Relaxed point defects in SrBa2In2Se6 (C2/m)

Each is one defect in a periodic cell, named by the atoms that it adds and removes. Nearby atoms may have rearranged, and its site needn't be the most stable one. Unless it was free, the lattice is the bulk crystal's, which may come from another functional.

Sr in place of one Se atom (Ba10In10Se29Sr6, charge +4), relaxed in r2SCAN+rVV10:
55
Lattice="-0.0309 0 11.1187 7.3221 -10.8497 0.1233 7.3221 10.8497 0.1233" pbc="T T T"
Sr 0.079 -0.044 0.023
Sr 7.417 2.305 0.134
Sr 7.438 6.512 0.18
Se 5.441 -4.338 1.08
Se 5.487 0.084 1.318
Se 13.013 -2.212 1.71
Se 13.037 2.138 1.715
Se 5.755 4.328 1.661
Se 8.781 -6.415 2.834
Se 1.459 0.038 2.766
Se 8.927 2.06 2.798
Se 8.652 -2.141 2.913
Se 8.769 6.472 2.936
In 7.1 -4.475 3.041
Ba 3.809 -2.205 3.075
In 7.271 0.162 3.126
Ba 3.93 2.257 3.336
Ba 11.261 4.301 3.358
Ba 11.456 -0.022 3.454
Ba 11.341 -4.34 3.584
In 7.423 -8.647 3.732
In 7.384 8.688 3.746
In 7.417 4.313 3.777
Se 5.455 -4.324 5.019
Se 5.954 0.372 5.392
Se 12.765 2.213 5.517
Se 5.451 4.307 5.461
Se 12.743 -2.144 5.593
Sr 7.331 -2.24 5.676
Se 1.845 -2.162 5.812
Se 1.86 2.316 5.843
Se 9.137 4.023 5.972
Se 9.328 -4.168 6.409
In 7.236 -8.651 7.642
Ba 3.288 -4.37 7.734
In 7.199 4.292 7.678
In 7.263 8.674 7.696
Ba 3.173 0.021 7.827
In 6.912 0.272 7.944
Ba 3.343 4.365 8.029
Ba 10.842 2.275 8.125
In 7.558 -4.419 8.286
Se 5.861 -2.21 8.401
Se 5.909 -6.389 8.482
Ba 10.971 -2.286 8.504
Se 5.963 6.456 8.595
Se 13.222 0.034 8.68
Se 5.601 2.257 8.787
Se 8.927 0.046 9.462
Se 1.614 2.161 9.646
Se 1.712 -2.196 9.651
Se 9 4.335 9.745
Se 9.143 -4.33 10.328
Sr 7.284 -6.648 11.235
Sr 7.237 -2.105 11.179

Sr in place of one Se atom (Ba10In10Se29Sr6, charge -2), relaxed in r2SCAN+rVV10:
55
Lattice="-0.0309 0 11.1187 7.3221 -10.8497 0.1233 7.3221 10.8497 0.1233" pbc="T T T"
Sr 7.266 -2.109 0.128
Sr 7.266 2.109 0.128
Se 12.764 -2.25 1.272
Se 12.762 2.251 1.271
Se 5.549 4.233 1.549
Se 5.55 -4.234 1.55
Se 5.502 -0.001 1.567
Se 8.74 -6.217 2.776
Se 8.726 -2.101 2.818
Se 1.133 0.01 2.822
Se 8.726 2.101 2.818
Se 8.743 6.212 2.771
In 7.236 -8.434 3.221
Ba 11.221 -0.001 3.171
In 7.244 8.437 3.223
Ba 11.252 -4.345 3.391
Ba 11.252 4.344 3.394
Ba 3.749 -2.177 3.456
Ba 3.752 2.176 3.456
In 7.311 0.001 3.646
In 7.329 -4.202 3.665
In 7.329 4.202 3.663
Se 12.631 -2.131 5.196
Se 12.635 2.129 5.197
Se 5.411 -4.329 5.351
Se 5.421 -0.001 5.372
Se 5.412 4.328 5.35
Sr 14.604 -0.003 5.9
Se 9.252 0.001 6.03
Se 9.212 -4.303 6.052
Se 9.213 4.305 6.054
Se 1.893 -2.205 6.257
Se 1.89 2.204 6.254
In 7.24 -4.283 7.687
In 7.275 -0.001 7.664
In 7.241 4.281 7.688
Ba 10.767 -2.213 7.988
Ba 10.767 2.212 7.989
Ba 3.309 -4.343 8.066
Ba 3.308 4.343 8.061
Ba 3.352 -0.001 8.213
In 7.219 -8.795 8.343
In 7.218 8.793 8.343
Se 5.874 -6.359 8.526
Se 5.862 -2.125 8.519
Se 5.862 2.123 8.519
Se 5.873 6.357 8.527
Se 9.038 0 9.826
Se 8.97 -4.232 9.852
Se 8.97 4.231 9.853
Se 1.85 -2.257 10.189
Se 1.851 2.258 10.187
Sr 7.253 -6.345 11.226
Sr 7.252 6.345 11.227
Sr 14.595 0 11.348

Sr in place of one Se atom (Ba10In10Se29Sr6, charge -4), loosely relaxed in r2SCAN+rVV10:
55
Lattice="-0.0309 0 11.1187 7.3221 -10.8497 0.1233 7.3221 10.8497 0.1233" pbc="T T T"
Sr 0.051 0.03 0.019
Sr 7.382 6.534 0.14
Sr 7.403 -2.162 0.205
Se 5.46 -4.344 1.143
Se 5.815 0.122 1.508
Se 12.961 -2.139 1.608
Se 5.746 4.387 1.565
Se 13.04 2.17 1.707
Se 9.237 -6.923 2.325
Se 9.111 2.647 2.49
Se 1.466 0.01 2.749
Se 8.633 -2.482 2.943
Se 8.769 6.664 2.852
Ba 3.974 -2.097 3.004
Ba 11.117 0.003 3.229
Ba 11.21 -4.354 3.425
Ba 4.143 2.144 3.361
In 7.275 -4.973 3.482
Ba 11.458 4.471 3.483
In 7.517 -8.529 3.619
In 7.546 4.419 3.638
In 7.622 0.332 3.722
In 7.368 8.773 3.751
Se 4.911 -4.031 5.251
Se 5.232 -0.049 5.273
Se 5.542 4.398 5.326
Se 12.627 -2.081 5.411
Se 12.741 2.046 5.41
Sr 7.209 -2.296 5.71
Se 1.74 2.365 5.853
Se 1.76 -2.217 5.962
Se 9.182 4.32 6.001
Se 9.559 -4.113 6.252
In 7.059 -8.691 7.632
In 7.183 4.36 7.635
In 7.178 8.705 7.74
Ba 3.343 0.015 7.821
In 7.492 0.222 7.783
Ba 10.494 2.05 7.939
Ba 3.325 4.381 7.949
Ba 3.533 -4.313 8.025
In 7.273 -4.613 8.061
Ba 10.697 -2.21 8.46
Se 5.926 -1.878 8.647
Se 5.787 2.28 8.586
Se 5.847 6.536 8.572
Se 13.114 -0.049 8.706
Se 5.457 -7.008 8.825
Se 1.58 2.148 9.565
Se 1.682 -2.138 9.746
Se 8.94 4.376 9.711
Se 9.225 -4.403 10.218
Se 9.229 0.073 10.21
Sr 7.262 -6.536 11.191
Sr 7.345 2.244 11.211

Sr in place of one Se atom (Ba10In10Se29Sr6, charge +3, atomic moments summing to 0.5 μB), loosely relaxed in r2SCAN+rVV10:
55
Lattice="-0.0309 0 11.1187 7.3221 -10.8497 0.1233 7.3221 10.8497 0.1233" pbc="T T T"
Sr 0.073 -0.033 0.007
Sr 7.361 -6.652 0.134
Sr 7.399 2.332 0.142
Sr 7.419 6.536 0.16
Se 5.459 -4.359 1.114
Se 5.43 0.082 1.119
Se 5.712 4.376 1.622
Se 12.994 -2.195 1.706
Se 13.022 2.148 1.706
Se 1.413 0.036 2.76
Se 8.741 -6.405 2.885
Se 8.604 -2.107 2.946
Se 8.786 2.042 2.895
Se 8.752 6.482 2.923
In 7.096 -4.437 3.093
Ba 3.818 -2.151 3.057
In 7.074 0.14 3.069
Ba 3.869 2.261 3.226
Ba 11.209 4.288 3.34
Ba 11.379 -0.003 3.422
Ba 11.314 -4.336 3.587
In 7.402 4.312 3.746
In 7.393 -8.652 3.751
In 7.37 8.689 3.751
Se 5.402 -4.332 5.016
Se 5.507 0.139 5.106
Se 5.45 4.271 5.416
Se 12.725 2.21 5.51
Se 12.715 -2.115 5.572
Sr 7.271 -2.167 5.708
Se 1.84 -2.165 5.822
Se 1.86 2.288 5.849
Se 9.18 4.114 5.994
Se 9.31 -4.183 6.416
In 7.258 -8.665 7.657
In 7.235 4.309 7.671
In 7.273 8.687 7.694
Ba 3.342 -4.346 7.769
Ba 3.317 0.016 7.801
In 7.396 0.24 7.98
Ba 3.417 4.317 8.013
Ba 10.81 2.253 8.174
In 7.554 -4.42 8.293
Se 5.933 -6.431 8.506
Se 5.973 -2.207 8.477
Ba 10.92 -2.231 8.493
Se 5.803 2.183 8.643
Se 5.949 6.481 8.56
Se 13.23 0.034 8.667
Se 1.671 2.138 9.647
Se 1.725 -2.165 9.65
Se 9.02 4.376 9.772
Se 9.131 0.073 9.971
Se 9.198 -4.376 10.3
Sr 7.301 -2.127 11.22

Sr in place of one Se atom (Ba10In10Se29Sr6, charge -1, atomic moments summing to 0.6 μB), relaxed in r2SCAN+rVV10:
55
Lattice="-0.0309 0 11.1187 7.3221 -10.8497 0.1233 7.3221 10.8497 0.1233" pbc="T T T"
Sr 7.28 -2.112 0.126
Sr 7.28 2.111 0.126
Se 12.778 -2.246 1.262
Se 12.777 2.246 1.261
Se 5.589 -4.254 1.574
Se 5.548 0 1.597
Se 5.59 4.254 1.574
Se 8.697 -6.395 2.846
Se 8.727 -2.145 2.827
Se 1.17 0.002 2.818
Se 8.728 2.146 2.828
Se 8.698 6.396 2.845
Ba 11.181 -0.001 3.144
In 7.141 -8.496 3.199
In 7.142 8.496 3.2
Ba 11.205 -4.38 3.371
Ba 11.206 4.379 3.372
Ba 3.824 -2.165 3.489
Ba 3.824 2.164 3.487
In 7.336 -4.258 3.703
In 7.349 0.001 3.67
In 7.336 4.26 3.704
Se 12.624 -2.146 5.165
Se 12.625 2.144 5.165
Se 5.396 -4.361 5.366
Se 5.457 0 5.397
Se 5.396 4.359 5.366
Sr 14.578 -0.001 5.937
Se 9.186 -4.318 6.035
Se 9.252 0.001 6.013
Se 9.186 4.32 6.036
Se 1.867 -2.208 6.215
Se 1.867 2.207 6.214
In 7.228 -4.286 7.693
In 7.283 0 7.67
In 7.228 4.285 7.694
Ba 3.308 -4.331 8.045
Ba 10.759 -2.22 7.981
Ba 10.759 2.22 7.982
Ba 3.307 4.331 8.042
Ba 3.354 -0.001 8.176
In 7.223 -8.774 8.335
In 7.222 8.772 8.335
Se 5.867 -6.359 8.544
Se 5.868 -2.122 8.521
Se 5.867 2.121 8.521
Se 5.866 6.356 8.545
Se 8.986 -4.234 9.843
Se 9.058 0 9.818
Se 8.987 4.233 9.843
Se 1.859 -2.255 10.168
Se 1.86 2.255 10.168
Sr -0.023 0 11.059
Sr 7.288 -6.343 11.224
Sr 7.287 6.342 11.225

Sr in place of one In atom (Ba10In9Se30Sr6, charge -1), relaxed in r2SCAN+rVV10:
55
Lattice="-0.0309 0 11.1187 7.3221 -10.8497 0.1233 7.3221 10.8497 0.1233" pbc="T T T"
Sr 7.384 -2.161 0.135
Sr 7.386 2.157 0.137
Se 5.721 -4.355 1.589
Se 5.765 -0.002 1.578
Se 5.721 4.351 1.591
Se 13.049 -2.203 1.681
Se 13.048 2.199 1.68
Se 1.513 -0.001 2.657
Se 8.851 -6.499 2.815
Se 8.84 -2.201 2.827
Se 8.84 2.197 2.829
Se 8.851 6.496 2.818
Ba 4.022 -2.171 3.291
Ba 4.022 2.167 3.292
Ba 11.361 -0.003 3.385
Ba 11.335 -4.336 3.498
Ba 11.334 4.332 3.497
In 7.483 -8.669 3.667
In 7.449 -4.339 3.703
In 7.449 4.335 3.705
In 7.483 8.667 3.667
In 7.512 -0.003 3.761
Se 5.357 -0.002 5.258
Se 5.438 -4.336 5.358
Se 5.437 4.33 5.359
Se 12.822 -2.169 5.452
Se 12.821 2.163 5.451
Se 1.828 -2.164 5.852
Se 9.375 -0.003 5.855
Se 1.829 2.162 5.852
Se 9.065 -4.293 6.016
Se 9.064 4.29 6.018
In 7.158 -8.676 7.641
In 7.159 8.672 7.642
In 7.088 -4.323 7.726
Sr 7.109 0 7.664
In 7.089 4.319 7.729
Ba 3.224 -4.379 7.855
Ba 3.265 -0.001 7.877
Ba 3.224 4.377 7.855
Ba 10.624 -2.143 7.993
Ba 10.624 2.139 7.993
Se 5.775 -6.548 8.543
Se 5.776 6.543 8.546
Se 13.132 -0.003 8.633
Se 5.602 -2.38 8.737
Se 5.601 2.378 8.74
Se 1.578 -2.173 9.643
Se 1.577 2.17 9.642
Se 8.932 -4.331 9.783
Se 8.934 4.328 9.786
Se 9.116 -0.002 9.948
Sr 7.31 -6.491 11.229
Sr 7.311 6.488 11.232
Sr 14.599 -0.002 11.341

In in place of one Se atom (Ba10In11Se29Sr5, charge +1), relaxed in r2SCAN+rVV10:
55
Lattice="-0.0309 0 11.1187 7.3221 -10.8497 0.1233 7.3221 10.8497 0.1233" pbc="T T T"
Sr 0.104 -0.009 0.024
Sr 7.338 -6.549 0.138
Sr 7.376 6.497 0.157
Se 5.548 -0.023 1.344
Se 5.588 -4.39 1.508
Se 5.677 4.332 1.618
Se 13.058 -2.188 1.7
Se 13.051 2.149 1.704
Se 8.901 -2.335 2.466
Se 8.838 2.173 2.747
Se 1.513 0.003 2.758
Se 8.814 -6.467 2.894
Se 8.802 6.468 2.893
In 7.416 -0.06 3.175
Ba 3.974 -2.212 3.324
Ba 11.309 -0.035 3.352
Ba 4.041 2.131 3.394
In 7.398 -4.298 3.511
Ba 11.353 -4.34 3.513
Ba 11.33 4.284 3.494
In 7.428 -8.682 3.712
In 7.444 4.3 3.702
In 7.417 8.683 3.731
Se 5.701 -0.15 5.211
Se 5.52 -4.398 5.317
Se 5.471 4.32 5.406
Se 12.724 -2.125 5.534
Se 12.746 2.079 5.511
In 8.593 -0.757 5.715
Se 1.779 -2.21 5.852
Se 1.791 2.267 5.854
Se 9.046 -3.628 5.999
Se 9.128 4.098 6.007
In 7.078 -4.256 7.649
In 7.152 -8.658 7.682
In 7.153 4.248 7.686
In 7.154 8.668 7.689
Ba 3.232 -4.396 7.813
Ba 3.284 0.001 7.779
Ba 3.269 4.381 7.85
In 7.366 -0.064 8.146
Ba 10.639 2.129 8.148
Ba 10.752 -2.174 8.411
Se 5.771 -6.509 8.543
Se 5.647 -2.174 8.563
Se 5.775 2.093 8.553
Se 5.817 6.464 8.576
Se 13.154 0.012 8.728
Se 1.618 -2.189 9.624
Se 1.633 2.18 9.622
Se 8.841 -4.384 9.719
Se 8.916 4.319 9.776
Se 9.101 -0.007 10.219
Sr 7.153 -2.264 11.15
Sr 7.245 2.223 11.231

In in place of one Se atom (Ba10In11Se29Sr5, charge +3), loosely relaxed in r2SCAN+rVV10:
55
Lattice="-0.0309 0 11.1187 7.3221 -10.8497 0.1233 7.3221 10.8497 0.1233" pbc="T T T"
Sr 0.3 0 0.027
Sr 7.227 -2.305 0.175
Sr 7.228 2.305 0.176
Se 5.555 0 1.293
Se 5.648 -4.402 1.573
Se 12.879 -1.988 1.602
Se 12.88 1.988 1.603
Se 5.648 4.401 1.573
Se 8.713 -6.54 2.797
Se 8.757 -2.11 2.85
Se 1.475 0.001 2.789
Se 8.758 2.111 2.85
Se 8.712 6.54 2.797
Ba 3.93 -2.23 3.264
In 7.251 0 3.312
Ba 3.931 2.228 3.264
Ba 11.286 -4.321 3.476
Ba 11.287 4.319 3.475
In 7.405 -4.351 3.712
In 7.405 4.351 3.712
In 7.465 -8.698 3.78
Ba 11.222 -0.001 3.8
In 7.465 8.699 3.778
Se 5.403 -0.001 5.111
Se 5.435 -4.292 5.364
Se 5.435 4.288 5.364
Se 12.798 -2.201 5.521
Se 12.796 2.199 5.522
Se 1.82 -2.173 5.898
Se 1.821 2.175 5.898
Se 9.14 -4.355 5.973
Se 9.14 4.357 5.972
Se 9.259 0 6.406
In 6.899 -0.001 7.217
In 7.175 -4.299 7.643
In 7.175 4.298 7.643
In 7.196 -8.636 7.724
In 7.196 8.635 7.725
Ba 3.3 -4.335 7.886
Ba 3.263 0.001 7.873
Ba 3.3 4.336 7.886
Ba 10.676 -2.298 8.028
Ba 10.676 2.299 8.027
Se 5.813 -6.466 8.515
Se 5.91 -2.053 8.523
Se 5.911 2.051 8.524
Se 5.813 6.465 8.515
Se 13.097 0 8.781
Se 1.652 -2.204 9.667
Se 1.651 2.204 9.667
Se 8.901 -4.314 9.794
Se 8.902 4.313 9.794
Sr 7.241 -6.556 11.209
Sr 7.241 6.555 11.208
In 11.318 0 11.264

In in place of one Se atom (Ba10In11Se29Sr5, charge +5), loosely relaxed in r2SCAN+rVV10:
55
Lattice="-0.0309 0 11.1187 7.3221 -10.8497 0.1233 7.3221 10.8497 0.1233" pbc="T T T"
Sr 0.271 0.115 0.032
Se 5.539 0.082 1.5
Se 5.866 -8.675 1.575
Se 5.665 -4.35 1.586
Se 5.751 4.489 1.658
Se 13.151 -2.136 1.883
Se 8.945 2.234 2.55
Se 8.98 -6.471 2.616
Se 1.785 0.049 2.684
Se 8.919 -2.089 2.754
Se 9.053 6.523 2.751
In 7.524 0.202 3.076
Ba 11.445 0.167 3.398
Ba 4.077 2.327 3.393
Ba 4.151 -2.163 3.462
Ba 11.389 4.266 3.465
In 7.776 8.724 3.458
In 7.607 -8.65 3.638
In 7.35 -4.633 3.573
Ba 11.394 -4.291 3.594
In 7.548 4.437 3.67
Se 5.417 -4.394 5.354
Se 5.561 4.446 5.396
In 8.823 -1.956 5.495
Se 6.619 -0.484 5.467
Se 12.974 2.174 5.469
Se 1.913 2.38 5.792
Se 8.912 -4.499 5.855
Se 9.139 4.043 5.862
Se 8.693 8.677 5.91
Se 10.951 -1.049 6.355
In 7.226 -8.51 7.616
In 7.186 4.237 7.592
Ba 3.105 -4.438 7.686
In 6.91 -4.363 7.68
Ba 3.085 0.058 7.755
Ba 10.692 1.998 7.878
Ba 3.311 4.502 7.884
In 7.244 8.716 8.031
In 6.911 -0.016 8.08
Se 5.58 2.161 8.441
Se 5.637 -6.528 8.544
Se 5.873 6.546 8.504
Se 5.498 -2.173 8.554
Se 13.309 0.071 8.746
Ba 11.059 -2.111 9.507
Se 8.717 -4.243 9.632
Se 1.66 2.305 9.561
Se 8.895 4.238 9.624
Se 1.785 -2.181 9.738
Se 8.762 0.089 9.807
Sr 7.263 -6.495 11.146
Sr 7.097 2.344 11.129
Sr 7.061 -2.195 11.192
Sr 7.47 6.462 11.215

In in place of one Se atom (Ba10In11Se29Sr5, charge -1), loosely relaxed in r2SCAN+rVV10:
55
Lattice="-0.0309 0 11.1187 7.3221 -10.8497 0.1233 7.3221 10.8497 0.1233" pbc="T T T"
Sr 0.142 -0.001 0.008
Sr 7.344 -6.498 0.127
Sr 7.347 6.503 0.133
Se 5.668 -4.352 1.56
Se 13.069 -2.153 1.635
Se 5.673 0.002 1.589
Se 13.068 2.157 1.63
Se 5.669 4.357 1.564
Se 8.807 -6.511 2.824
Se 8.777 -2.196 2.797
Se 1.48 0.002 2.786
Se 8.776 2.201 2.798
Se 8.806 6.519 2.83
Ba 11.247 0.002 3.214
Ba 3.981 -2.198 3.374
Ba 3.98 2.201 3.373
Ba 11.315 4.302 3.446
Ba 11.32 -4.293 3.451
In 7.423 -4.367 3.67
In 7.433 0.002 3.692
In 7.424 4.373 3.674
In 7.444 -8.669 3.78
In 7.444 8.676 3.785
Se 5.446 -4.382 5.336
Se 5.434 0.001 5.35
Se 5.445 4.384 5.336
Se 12.648 -1.974 5.373
Se 12.646 1.988 5.367
Se 1.831 -2.318 5.939
Se 1.834 2.325 5.934
Se 9.109 -4.365 5.986
Se 9.111 0.002 5.951
Se 9.107 4.369 5.991
In 7.153 0.003 7.643
In 7.152 -4.339 7.685
In 12.893 -0.002 7.667
In 7.15 4.342 7.69
Ba 3.225 0.001 7.825
Ba 3.331 -4.362 7.924
Ba 3.333 4.367 7.922
In 7.364 -8.738 8.045
Ba 10.521 -2.258 7.975
Ba 10.524 2.26 7.974
In 7.364 8.736 8.059
Se 5.852 -6.474 8.536
Se 5.792 -2.147 8.51
Se 5.79 2.15 8.515
Se 5.851 6.475 8.546
Se 8.919 -4.335 9.821
Se 8.913 0.002 9.774
Se 8.921 4.337 9.823
Se 1.908 -2.224 9.941
Se 1.902 2.225 9.935
Sr 7.253 -2.163 11.221
Sr 7.253 2.167 11.223

In in place of one Se atom (Ba10In11Se29Sr5, charge -3), relaxed in r2SCAN+rVV10:
55
Lattice="-0.0309 0 11.1187 7.3221 -10.8497 0.1233 7.3221 10.8497 0.1233" pbc="T T T"
Se 5.677 -4.419 1.527
Se 5.689 -0.001 1.464
Se 5.677 4.418 1.527
Se 13.112 -2.193 1.669
Se 13.113 2.192 1.668
Se 1.469 0 2.609
Se 8.833 -6.477 2.771
Se 8.738 -2.188 2.781
Se 8.738 2.189 2.78
Se 8.832 6.478 2.772
Ba 3.959 -2.172 3.278
Ba 3.96 2.17 3.276
Ba 11.315 -4.309 3.405
Ba 11.312 0 3.389
Ba 11.315 4.308 3.405
In 7.497 -8.681 3.718
In 7.437 -4.378 3.684
In 7.415 0 3.744
In 7.437 4.378 3.684
In 7.497 8.681 3.721
Se 5.33 -0.001 5.178
Se 5.431 -4.349 5.293
Se 12.709 -2.132 5.325
Se 12.711 2.131 5.325
Se 5.431 4.346 5.293
Se 1.85 -2.239 5.837
Se 1.853 2.24 5.835
Se 9.135 -4.387 5.974
Se 9.135 4.39 5.973
Se 9.118 0.001 6.073
In 7.19 -4.282 7.68
In 7.189 4.28 7.678
In 7.18 -9.119 7.826
Ba 10.836 -2.304 7.829
Ba 3.338 -0.001 7.785
Ba 10.835 2.308 7.823
In 7.176 9.117 7.828
Ba 3.3 -4.299 7.894
Ba 3.299 4.298 7.895
Se 5.878 -2.078 8.414
In 7.734 -0.001 8.368
Se 5.878 2.076 8.414
Se 5.874 -6.371 8.518
Se 5.875 6.371 8.517
Se 11.89 0.005 9.704
Se 9.004 -4.196 9.808
Se 9.003 4.195 9.808
Se 1.921 -2.175 9.866
Se 1.924 2.174 9.867
Sr -0.022 0 10.945
In 9.701 -0.002 11.008
Sr 7.394 -6.544 11.147
Sr 7.393 6.543 11.147
Sr 7.089 -2.266 11.217
Sr 7.088 2.264 11.216

In in place of one Se atom (Ba10In11Se29Sr5, charge +2, atomic moments summing to 0.6 μB), relaxed in r2SCAN+rVV10:
55
Lattice="-0.0309 0 11.1187 7.3221 -10.8497 0.1233 7.3221 10.8497 0.1233" pbc="T T T"
Sr 0.096 -0.002 0.022
Sr 7.366 -6.528 0.15
Sr 7.388 6.491 0.155
Se 5.388 0.018 1.18
Se 5.661 -4.349 1.563
Se 5.701 4.318 1.627
Se 13.056 -2.191 1.696
Se 13.074 2.185 1.712
Se 8.763 -2.077 2.82
Se 1.492 0.001 2.763
Se 8.823 2.091 2.772
Se 8.838 -6.441 2.898
Se 8.815 6.468 2.89
In 7.18 0.1 2.998
Ba 3.963 -2.2 3.322
Ba 11.418 0.009 3.381
Ba 3.984 2.16 3.385
Ba 11.371 -4.333 3.496
Ba 11.328 4.307 3.491
In 7.371 -4.354 3.627
In 7.444 -8.669 3.725
In 7.444 4.304 3.712
In 7.422 8.667 3.735
Se 5.872 -0.188 5.178
Se 5.469 -4.374 5.371
Se 5.454 4.319 5.39
Se 12.731 -2.143 5.539
Se 12.77 2.135 5.521
In 8.741 -1.076 5.65
Se 1.794 -2.199 5.851
Se 1.802 2.256 5.865
Se 9.07 -3.912 6.029
Se 9.12 4.1 5.976
In 7.169 -8.654 7.7
In 7.069 -4.303 7.716
In 7.152 4.255 7.66
In 7.179 8.668 7.695
Ba 3.209 -4.391 7.823
Ba 3.245 -0.001 7.825
Ba 3.267 4.379 7.866
In 7.264 -0.059 8.007
Ba 10.658 2.132 8.089
Ba 10.796 -2.203 8.373
Se 5.748 2.105 8.511
Se 5.768 -6.509 8.581
Se 5.664 -2.179 8.585
Se 5.844 6.456 8.567
Se 13.164 0.011 8.714
Se 1.625 -2.187 9.646
Se 1.635 2.187 9.642
Se 8.872 -4.347 9.772
Se 8.921 4.305 9.752
Se 9.045 0 10.035
Sr 7.22 -2.228 11.196
Sr 7.245 2.245 11.176

In in place of one Se atom (Ba10In11Se29Sr5, charge +4, atomic moments summing to 0.5 μB), relaxed in r2SCAN+rVV10:
55
Lattice="-0.0309 0 11.1187 7.3221 -10.8497 0.1233 7.3221 10.8497 0.1233" pbc="T T T"
Sr 7.25 -2.327 0.15
Sr 0.169 0 0.101
Sr 7.251 2.327 0.151
Se 12.463 -2.028 1.158
Se 5.519 -0.001 1.199
Se 12.465 2.028 1.159
Se 5.64 -4.403 1.554
Se 5.64 4.404 1.553
Se 8.625 -6.626 2.828
Se 8.623 6.627 2.827
Se 8.712 -2.107 2.861
Se 1.293 0.001 2.863
Se 8.714 2.109 2.861
Ba 3.94 -2.223 3.202
In 7.197 0.001 3.241
Ba 3.941 2.222 3.201
Ba 11.271 -4.307 3.429
Ba 11.271 4.306 3.429
In 7.377 -4.347 3.723
Ba 11.269 -0.001 3.656
In 7.377 4.348 3.722
In 7.677 -8.66 4.185
In 7.678 8.661 4.184
Se 5.375 -0.001 5.065
Se 5.4 -4.301 5.349
Se 5.4 4.298 5.35
Se 12.778 -2.202 5.464
Se 12.777 2.2 5.465
Se 9.168 -4.462 5.938
Se 9.167 4.465 5.937
Se 1.95 -2.088 6.129
Se 1.95 2.089 6.131
Se 9.349 0 6.345
In 6.974 -0.002 7.085
In 7.207 -4.327 7.591
In 7.207 4.325 7.59
In 7.253 -8.637 7.878
In 7.254 8.635 7.878
Ba 3.371 -4.328 8.004
Ba 10.661 -2.36 7.978
Ba 10.661 2.36 7.976
Ba 3.372 4.329 8.005
Ba 3.411 -0.001 8.175
Se 5.85 -6.484 8.48
Se 6.023 -2.051 8.463
Se 6.025 2.048 8.463
Se 5.85 6.483 8.478
Se 13.086 -0.001 8.71
Se 8.894 -4.36 9.785
Se 1.667 -2.178 9.833
Se 1.666 2.178 9.832
Se 8.894 4.36 9.784
In 11.397 0.001 11.008
Sr 7.193 -6.557 11.208
Sr 7.192 6.557 11.207

In in place of one Se atom (Ba10In11Se29Sr5, charge -2, atomic moments summing to 0.6 μB), loosely relaxed in r2SCAN+rVV10:
55
Lattice="-0.0309 0 11.1187 7.3221 -10.8497 0.1233 7.3221 10.8497 0.1233" pbc="T T T"
Sr 7.193 -2.27 0.125
Sr 7.192 2.269 0.123
Se 5.668 -4.414 1.528
Se 5.724 0 1.459
Se 5.667 4.413 1.527
Se 13.05 -2.171 1.722
Se 13.052 2.171 1.725
Se 1.486 -0.001 2.628
Se 8.831 -6.493 2.738
Se 8.831 6.496 2.736
Se 8.757 -2.199 2.823
Se 8.756 2.2 2.822
Ba 3.988 -2.168 3.279
Ba 3.987 2.166 3.278
Ba 11.325 -4.315 3.473
Ba 11.294 -0.001 3.51
Ba 11.324 4.315 3.473
In 7.507 -8.676 3.711
In 7.432 -4.393 3.674
In 7.412 -0.001 3.74
In 7.433 4.395 3.671
In 7.505 8.676 3.71
Se 5.339 -0.001 5.189
Se 5.441 -4.342 5.309
Se 5.441 4.339 5.307
Se 12.785 -2.096 5.426
Se 12.786 2.094 5.427
Se 1.884 -2.237 5.821
Se 1.886 2.239 5.821
Se 9.121 -4.453 5.968
Se 9.12 4.457 5.967
Se 9.077 0 6.086
In 7.236 -9.239 7.703
In 7.164 -4.36 7.673
In 7.164 4.358 7.672
In 7.235 9.239 7.702
Ba 10.711 -2.32 7.804
Ba 3.392 0.001 7.78
Ba 10.707 2.323 7.799
Ba 3.304 -4.291 7.91
Ba 3.304 4.29 7.912
In 7.719 -0.002 8.408
Se 5.869 -6.505 8.463
Se 5.891 -2.124 8.453
Se 5.893 2.121 8.452
Se 5.868 6.503 8.461
Se 12.048 0.006 9.514
Se 8.974 -4.267 9.801
Se 1.761 -2.129 9.756
Se 1.763 2.128 9.759
Se 8.973 4.266 9.802
In 9.923 -0.002 11.006
Sr 7.309 -6.567 11.142
Sr 7.308 6.566 11.14
Sr 14.59 0 11.277

In in place of one Ba atom (Ba9In11Se30Sr5, charge +1), relaxed in r2SCAN+rVV10:
55
Lattice="-0.0309 0 11.1187 7.3221 -10.8497 0.1233 7.3221 10.8497 0.1233" pbc="T T T"
Sr 7.399 2.18 0.152
Se 5.717 -4.335 1.634
Se 13.016 -2.159 1.589
Se 12.862 2.157 1.559
Se 5.74 4.349 1.581
Se 5.767 0.032 1.719
Se 1.507 0.005 2.665
Se 8.861 -2.208 2.81
Se 8.859 6.517 2.777
Se 8.807 -6.614 2.87
Se 8.856 2.165 2.873
Ba 4.036 -2.17 3.338
In 7.319 -8.737 3.384
Ba 4.014 2.187 3.432
Ba 11.351 -4.361 3.471
Ba 11.33 -0.002 3.482
Ba 11.361 4.336 3.546
In 7.425 8.674 3.51
In 7.489 -4.362 3.725
In 7.474 4.334 3.703
In 7.482 -0.051 3.754
Se 5.489 -4.287 5.38
Se 12.86 -2.162 5.417
Se 5.5 4.37 5.386
Se 5.306 -0.016 5.508
Se 13.026 2.143 5.485
Se 1.847 -2.398 5.774
Se 9.142 -4.476 6
Se 9.003 -0.031 5.997
Se 9.156 4.341 6.011
Se 2.094 1.654 6.213
In 3.138 -0.561 7.186
In 7.141 8.724 7.578
In 7.124 -4.32 7.665
In 7.189 4.331 7.713
In 7.278 -8.778 7.82
In 7.059 0.048 7.759
Ba 3.343 -4.398 7.903
Ba 10.571 -2.22 7.954
Ba 10.612 2.154 7.976
Ba 3.307 4.203 7.968
Se 5.813 -6.553 8.491
Se 5.867 6.573 8.542
Se 5.655 -2.094 8.554
Se 13.064 -0.033 8.649
Se 5.817 2.228 8.61
Se 1.839 -1.783 9.297
Se 8.864 -4.303 9.746
Se 8.922 -0.021 9.763
Se 1.591 2.239 9.814
Se 8.995 4.367 9.819
Sr 7.315 -10.799 11.172
Sr 7.244 -6.47 11.23
Sr 7.264 -2.151 11.237
Sr 7.329 6.497 11.228
